Relaxed point defects in Li3PaSe4 (P2/c)

Each is one defect in a periodic cell, named by the atoms that it adds and removes. Nearby atoms may have rearranged, and its site needn't be the most stable one. Unless it was free, the lattice is the bulk crystal's, which may come from another functional.

Mg in place of one Li atom (Li17MgPa6Se24, charge +1), relaxed in r2SCAN:
48
Lattice="-6.8227 7.9751 -0.0103 2.3987 7.9751 -6.5345 -4.424 -7.9751 -6.5448" pbc="T T T"
Pa -6.036 2.825 -11.454
Li -6.045 7.045 -11.456
Li -2.63 0.834 -11.448
Se -4.879 0.998 -9.865
Se -8.301 3.077 -9.824
Se -1.457 3.082 -9.815
Se -4.979 4.909 -9.799
Se -8.383 6.982 -9.769
Se -4.874 8.97 -9.849
Li -3.84 -5.109 -8.166
Li -3.853 -0.84 -8.211
Li -7.229 0.909 -8.189
Li -3.847 2.875 -8.207
Pa -7.241 5.137 -8.2
Pa -0.403 5.137 -8.172
Li -3.824 7.159 -8.176
Li -7.229 8.91 -8.199
Li -3.784 10.831 -8.164
Se -6.085 -0.999 -6.598
Se -2.673 4.888 -6.573
Se 0.738 6.97 -6.594
Se -2.675 12.86 -6.557
Se -6.18 -4.898 -6.538
Se -2.665 -3.036 -6.513
Se -9.596 1.014 -6.514
Se -2.751 0.963 -6.48
Se -6.183 3.083 -6.543
Se -6.153 6.98 -6.529
Se -2.761 8.959 -6.498
Se -6.183 11.057 -6.546
Li -5.07 -2.877 -4.919
Mg -1.614 -0.952 -4.916
Li -5.063 0.854 -4.931
Pa -8.429 2.81 -4.913
Pa -1.609 2.852 -4.911
Li -4.995 5.106 -4.902
Li -1.612 7.062 -4.899
Li -4.986 8.825 -4.897
Li -5.014 13.087 -4.915
Se -3.889 -0.989 -3.301
Se -0.47 0.949 -3.35
Se -3.858 3.075 -3.293
Se -7.373 4.943 -3.31
Se -0.541 4.871 -3.259
Se -3.954 6.978 -3.228
Li -2.823 0.94 -1.612
Pa -2.812 5.147 -1.637
Li -6.191 7.116 -1.609

Mg in place of one Li atom (Li17MgPa6Se24, atomic moments summing to 1 μB), loosely relaxed in r2SCAN:
48
Lattice="-6.8227 7.9751 -0.0103 2.3987 7.9751 -6.5345 -4.424 -7.9751 -6.5448" pbc="T T T"
Pa -6.032 2.825 -11.473
Li -6.037 7.044 -11.46
Li -2.625 0.828 -11.448
Se -4.876 0.996 -9.857
Se -8.295 3.079 -9.818
Se -1.466 3.065 -9.825
Se -4.99 4.905 -9.798
Se -8.372 6.98 -9.778
Se -4.874 8.963 -9.844
Li -3.863 -5.122 -8.187
Li -3.863 -0.854 -8.209
Li -7.228 0.905 -8.183
Li -3.825 2.877 -8.193
Pa -7.242 5.135 -8.194
Li -3.798 7.136 -8.169
Li -7.245 8.924 -8.181
Li -3.783 10.839 -8.158
Pa -0.413 5.113 -8.132
Se -6.106 -0.996 -6.584
Se -2.719 4.933 -6.597
Se 0.745 6.982 -6.576
Se -6.121 11.045 -6.571
Se -2.682 12.878 -6.551
Se -6.169 -4.898 -6.534
Se -2.666 -3.043 -6.51
Se -2.773 0.927 -6.506
Se -9.588 1.018 -6.513
Se -6.187 3.078 -6.545
Se -6.158 6.976 -6.531
Se -2.759 8.957 -6.502
Li -5.065 -2.874 -4.911
Mg -1.627 -0.924 -4.89
Li -5.027 0.85 -4.932
Pa -8.433 2.821 -4.901
Pa -1.603 2.872 -4.945
Li -4.971 5.091 -4.899
Li -1.604 7.043 -4.909
Li -5.015 8.842 -4.894
Li -5.041 13.077 -4.925
Se -3.896 -0.999 -3.299
Se -0.456 0.943 -3.337
Se -3.887 3.085 -3.273
Se -7.383 4.939 -3.322
Se -0.52 4.91 -3.233
Se -3.95 6.994 -3.23
Li -2.794 0.927 -1.646
Pa -2.811 5.136 -1.648
Li -6.211 7.142 -1.626
